Relaxed structures: C2/c SrAl4O7(110) on P4/nmm SnO(001)

2 cells of SrAl4O7(110) on 6 of SnO(001), with [1-12] along [120]; the film is strained by +2.9% and −1.5% in the plane and −0.3% along its normal. The learned potential PET-MAD placed the film on the substrate, for up to three pairs of terminations. DFT then relaxed up to 6 Å on each side of the interface, with the rest of the substrate held and the rest of the film rigid, and the same atoms of each slab alone.

The interface (48 Al, 144 O, 60 Sn and 12 Sr atoms), relaxed in r2SCAN+rVV10:
264
Lattice="3.7972 7.5945 0 -7.5945 7.5945 0 0 0 60.48" pbc="T T F"
Sn -0.005 1.901 7.878
Sn -3.802 5.698 7.878
Sn -0.005 5.698 7.878
Sn -3.802 9.496 7.878
Sn -0.005 9.496 7.878
Sn -3.802 13.293 7.878
O -0.006 3.801 9.04
O -1.905 5.699 9.04
O 1.892 5.699 9.04
O -3.803 7.598 9.04
O -0.006 7.598 9.04
O 3.792 7.598 9.04
O -5.702 9.496 9.04
O -1.905 9.496 9.04
O 1.892 9.496 9.04
O -3.803 11.395 9.04
O -0.006 11.395 9.04
O -1.905 13.294 9.04
Sn -1.903 3.8 10.192
Sn 1.894 3.801 10.192
Sn -5.7 7.598 10.192
Sn -1.903 7.598 10.192
Sn 1.894 7.598 10.192
Sn -1.903 11.395 10.192
Sn 0 1.899 12.783
Sn -3.797 5.696 12.783
Sn 0 5.696 12.783
Sn -3.797 9.493 12.783
Sn 0 9.493 12.783
Sn -3.797 13.29 12.783
O 0 0 13.935
O -1.899 1.899 13.935
O -3.797 3.797 13.935
O 0 3.797 13.935
O -5.696 5.696 13.935
O -1.899 5.696 13.935
O 1.899 5.696 13.935
O -3.797 7.595 13.935
O 0 7.595 13.935
O -5.696 9.493 13.935
O -1.899 9.493 13.935
O -3.797 11.392 13.935
Sn -1.899 3.797 15.087
Sn 1.899 3.797 15.087
Sn -5.696 7.594 15.087
Sn -1.899 7.595 15.087
Sn 1.899 7.595 15.087
Sn -1.899 11.392 15.087
Sn 0 1.899 17.554
Sn -3.797 5.696 17.554
Sn 0 5.696 17.554
Sn -3.797 9.493 17.554
Sn 0 9.493 17.554
Sn -3.797 13.29 17.554
O 0 0 18.706
O -1.899 1.899 18.706
O -3.797 3.797 18.706
O 0 3.797 18.706
O -5.696 5.696 18.706
O -1.899 5.696 18.706
O 1.899 5.696 18.706
O -3.797 7.595 18.706
O 0 7.595 18.706
O -5.696 9.493 18.706
O -1.899 9.493 18.706
O -3.797 11.392 18.706
Sn -1.899 3.797 19.858
Sn 1.899 3.797 19.858
Sn -5.696 7.594 19.858
Sn -1.899 7.595 19.858
Sn 1.899 7.595 19.858
Sn -1.899 11.392 19.858
Sn 0 1.899 22.325
Sn -3.797 5.696 22.325
Sn 0 5.696 22.325
Sn -3.797 9.493 22.325
Sn 0 9.493 22.325
Sn -3.797 13.29 22.325
O 0 0 23.477
O -1.899 1.899 23.477
O -3.797 3.797 23.477
O 0 3.797 23.477
O -5.696 5.696 23.477
O -1.899 5.696 23.477
O 1.899 5.696 23.477
O -3.797 7.595 23.477
O 0 7.595 23.477
O -5.696 9.493 23.477
O -1.899 9.493 23.477
O -3.797 11.392 23.477
Sn -1.899 3.797 24.628
Sn 1.899 3.797 24.628
Sn -5.696 7.594 24.628
Sn -1.899 7.595 24.628
Sn 1.899 7.595 24.628
Sn -1.899 11.392 24.628
Sn 0.074 1.947 27.215
Sn 0.069 5.761 27.23
Sn -3.832 5.65 27.331
Sn 0.093 9.416 27.267
Sn -3.874 13.077 27.432
Sn -3.957 9.652 27.59
O -0.23 3.883 28.048
O -7.392 7.453 28.136
O -1.761 1.773 28.346
O -3.663 3.687 28.401
O 1.875 5.835 28.361
O -1.992 5.865 28.425
O -1.919 9.477 28.441
O -3.942 7.703 28.637
O -0.003 7.679 28.593
O -1.794 13.112 28.632
O -5.868 9.536 28.801
O -3.825 11.286 29.092
Sn -1.749 3.761 29.466
Sn -5.862 7.522 29.506
Sn -1.921 7.64 29.506
Sn 1.95 7.565 29.605
Sn -1.676 11.267 29.736
Sn -5.537 11.039 30.401
O 0.339 6.2 31.84
O -5.326 5.999 32.038
Al -6.779 6.923 31.952
Al -1.182 6.966 32.042
O -4.589 9.979 32.041
O 1.1 10.036 32.296
O -4.289 13.431 32.296
O -2.373 5.837 32.553
Sr -0.926 3.851 32.769
Sr -2.71 11.515 32.926
Al 1.684 6.088 32.971
O -6.751 8.277 33.083
Al -3.992 6.042 33.157
O -1.067 8.292 33.174
Al -5.117 9.038 33.442
Al 0.588 9.024 33.544
O -3.9 7.739 33.792
O 1.813 7.673 33.822
O 1.234 4.758 33.999
O -4.524 4.796 34.234
Al -0.4 0.721 34.42
Al -2.313 8.329 34.465
O -0.702 2.389 34.76
O -2.632 9.999 34.78
O -5.448 9.74 35.008
O 0.233 9.672 35.149
Al 1.747 3.804 35.337
Al -0.13 11.341 35.449
O -3.628 14.951 35.742
O -1.775 7.362 35.778
O -2.315 4.422 35.933
O -4.224 12.043 35.892
Al -1.078 3.163 36.258
Al -2.994 10.783 36.279
O 0.539 3.873 36.69
Al -2.269 6.018 36.734
Al -4.165 13.631 36.722
O -1.369 11.418 36.764
Sr -5.497 8.246 37.181
Sr 0.199 8.246 37.181
O -3.862 6.254 37.434
O 1.834 6.254 37.434
O -1.66 2.244 37.588
O -3.558 9.838 37.588
Al -5.109 5.127 37.981
Al 0.587 5.127 37.981
O -1.013 5.858 37.971
O -2.911 13.453 37.971
O 0.479 1.041 39.171
Al -1.121 1.773 39.162
O -1.419 8.636 39.171
Al -3.02 9.367 39.162
O -4.57 4.656 39.555
O 1.126 4.656 39.555
O -4.266 8.239 39.709
O 1.429 8.24 39.709
Sr -2.632 6.249 39.962
Sr 3.064 6.249 39.962
O -1.032 3.033 40.435
Al -5.861 8.468 40.41
Al -0.165 8.468 40.41
O -2.931 10.628 40.435
Al 0.583 3.725 40.899
Al -1.316 11.32 40.899
O -5.77 10.058 41.228
O -0.074 10.058 41.228
O -6.396 7.132 41.363
O -0.7 7.132 41.363
Al -2.26 3.121 41.75
Al -4.158 10.715 41.75
O -2.627 4.797 42.02
O -4.525 12.392 42.02
O 0.225 4.502 42.413
O -1.674 12.096 42.413
Al -5.838 6.179 42.682
Al -0.142 6.179 42.682
O -1.701 2.167 43.07
O -3.6 9.762 43.07
O -4.226 6.836 43.205
O 1.47 6.836 43.205
Al -2.984 5.574 43.534
Al 2.711 5.574 43.534
O -1.369 6.265 43.998
Al -4.135 8.425 44.022
Al 1.561 8.425 44.022
O -3.268 13.86 43.998
Sr 0.23 3.051 44.47
Sr -1.669 10.645 44.47
O -5.73 8.654 44.723
O -0.034 8.654 44.723
O -3.528 4.643 44.877
O 2.168 4.643 44.877
Al -6.977 7.526 45.27
Al -1.281 7.526 45.27
O -2.881 8.258 45.261
O 2.815 8.258 45.261
O -1.389 3.441 46.461
Al -2.989 4.173 46.451
O -3.287 11.035 46.461
Al -4.888 11.767 46.451
O -6.438 7.056 46.845
O -0.742 7.056 46.845
O 1.46 3.045 46.999
O -0.439 10.639 46.999
Sr -4.5 8.649 47.252
Sr 1.196 8.649 47.252
Al -0.132 3.286 47.699
O -2.91 5.428 47.731
Al -2.031 10.881 47.699
O -4.808 13.022 47.731
Al -1.294 6.122 48.182
Al -3.193 13.717 48.182
O -0.048 4.872 48.51
O -1.947 12.467 48.51
O -0.673 1.968 48.675
O -2.572 9.562 48.675
Al -4.141 5.531 49.058
Al 1.555 5.531 49.058
O -4.514 7.22 49.29
O 1.181 7.22 49.29
O -1.671 6.91 49.683
O -3.57 14.505 49.683
Al -0.109 0.986 49.96
Al -2.008 8.58 49.96
O -3.592 4.559 50.372
O 2.104 4.559 50.372
O -6.143 9.246 50.615
O -0.447 9.246 50.615
Al -4.961 7.848 50.874
Al 0.735 7.848 50.874
O -3.279 8.619 51.284
O 2.416 8.619 51.284
Al 1.519 3.293 51.398
Al -0.379 10.887 51.398
Sr -1.701 5.65 51.839
Sr -3.6 13.245 51.839
O -0.103 3.525 52.026
O -2.001 11.12 52.026
O -5.457 6.821 52.11
O 0.239 6.821 52.11
Al -1.421 2.492 52.176
Al -3.32 10.086 52.176
O -2.875 3.221 52.588
O -4.774 10.815 52.588

The strained slab of C2/c SrAl4O7(110) alone (48 Al, 84 O and 12 Sr atoms), relaxed in r2SCAN+rVV10:
144
Lattice="3.7972 7.5945 0 -7.5945 7.5945 0 0 0 34.56" pbc="T T F"
O -5.239 6.089 6.912
O 0.457 6.089 6.912
Al -6.69 6.805 7.341
Al -0.994 6.805 7.341
O -4.54 10.058 7.385
O 1.155 10.058 7.384
O -2.317 5.779 7.469
O -4.216 13.373 7.468
Sr -0.724 3.657 7.659
Sr -2.622 11.252 7.659
Al -3.939 6.013 8.103
Al 1.757 6.013 8.102
O -6.729 8.279 8.217
O -1.033 8.279 8.217
Al -5.046 9.049 8.628
Al 0.649 9.049 8.628
O -3.867 7.653 8.89
O 1.829 7.653 8.891
O -4.521 4.747 9.132
O 1.175 4.747 9.132
Al -0.406 0.729 9.537
Al -2.305 8.324 9.537
O -0.741 2.399 9.81
O -2.639 9.994 9.81
O -5.489 9.678 10.206
O 0.207 9.679 10.206
Al 1.732 3.772 10.44
Al -0.166 11.366 10.441
O -1.736 7.337 10.818
O -3.635 14.931 10.818
O -2.36 4.434 10.982
O -4.258 12.029 10.982
Al -1.114 3.185 11.315
Al -3.013 10.78 11.315
O 0.503 3.872 11.767
Al -2.277 6.019 11.798
O -1.395 11.467 11.767
Al -4.175 13.613 11.798
Sr -5.504 8.25 12.244
Sr 0.192 8.25 12.244
O -3.869 6.259 12.497
O 1.827 6.259 12.497
O -1.667 2.248 12.651
O -3.565 9.842 12.651
Al -5.116 5.131 13.044
Al 0.58 5.131 13.044
O -1.02 5.863 13.035
O -2.918 13.457 13.035
O 0.472 1.045 14.235
Al -1.128 1.777 14.226
O -1.426 8.64 14.235
Al -3.027 9.372 14.226
O -4.577 4.66 14.619
O 1.119 4.66 14.619
O -4.273 8.244 14.773
O 1.423 8.244 14.773
Sr -2.639 6.253 15.026
Sr 3.057 6.253 15.026
O -1.04 3.038 15.498
Al -5.868 8.473 15.474
Al -0.172 8.473 15.474
O -2.938 10.632 15.498
Al 0.576 3.73 15.963
Al -1.323 11.324 15.963
O -5.777 10.062 16.291
O -0.081 10.062 16.291
O -6.403 7.136 16.427
O -0.707 7.136 16.427
Al -2.267 3.125 16.814
Al -4.165 10.719 16.814
O -2.634 4.802 17.084
O -4.532 12.396 17.084
O 0.218 4.506 17.476
O -1.681 12.1 17.476
Al -5.845 6.183 17.746
Al -0.149 6.183 17.746
O -1.708 2.172 18.133
O -3.607 9.766 18.133
O -4.233 6.84 18.268
O 1.463 6.84 18.268
Al -2.991 5.578 18.597
Al 2.704 5.578 18.597
O -1.376 6.27 19.062
Al -4.142 8.429 19.086
Al 1.554 8.429 19.086
O -3.275 13.864 19.062
Sr 0.223 3.055 19.534
Sr -1.676 10.649 19.534
O -5.737 8.658 19.787
O -0.041 8.658 19.787
O -3.535 4.647 19.941
O 2.161 4.647 19.941
Al -6.984 7.53 20.334
Al -1.288 7.53 20.334
O -2.888 8.262 20.325
O 2.808 8.262 20.325
O -1.396 3.445 21.524
Al -2.996 4.177 21.515
O -3.294 11.039 21.524
Al -4.894 11.771 21.515
O -6.445 7.06 21.908
O -0.749 7.06 21.908
O 1.453 3.049 22.062
O -0.446 10.643 22.062
Sr -4.507 8.653 22.315
Sr 1.189 8.653 22.315
Al -0.139 3.29 22.762
O -2.917 5.432 22.794
Al -2.038 10.885 22.762
O -4.815 13.027 22.794
Al -1.301 6.126 23.246
Al -3.2 13.721 23.246
O -0.055 4.877 23.573
O -1.954 12.471 23.573
O -0.68 1.972 23.738
O -2.579 9.567 23.738
Al -4.148 5.535 24.122
Al 1.548 5.535 24.122
O -4.521 7.224 24.354
O 1.174 7.224 24.354
O -1.678 6.914 24.747
O -3.577 14.509 24.747
Al -0.116 0.99 25.024
Al -2.015 8.585 25.024
O -3.599 4.564 25.435
O 2.097 4.564 25.435
O -6.15 9.25 25.678
O -0.454 9.25 25.678
Al -4.968 7.852 25.938
Al 0.728 7.852 25.938
O -3.286 8.623 26.348
O 2.409 8.623 26.348
Al 1.512 3.297 26.461
Al -0.386 10.891 26.461
Sr -1.708 5.654 26.903
Sr -3.607 13.249 26.903
O -0.11 3.53 27.09
O -2.008 11.124 27.09
Al -1.428 2.496 27.239
O -5.464 6.826 27.174
O 0.232 6.826 27.174
Al -3.327 10.09 27.239
O -2.882 3.225 27.651
O -4.781 10.82 27.651
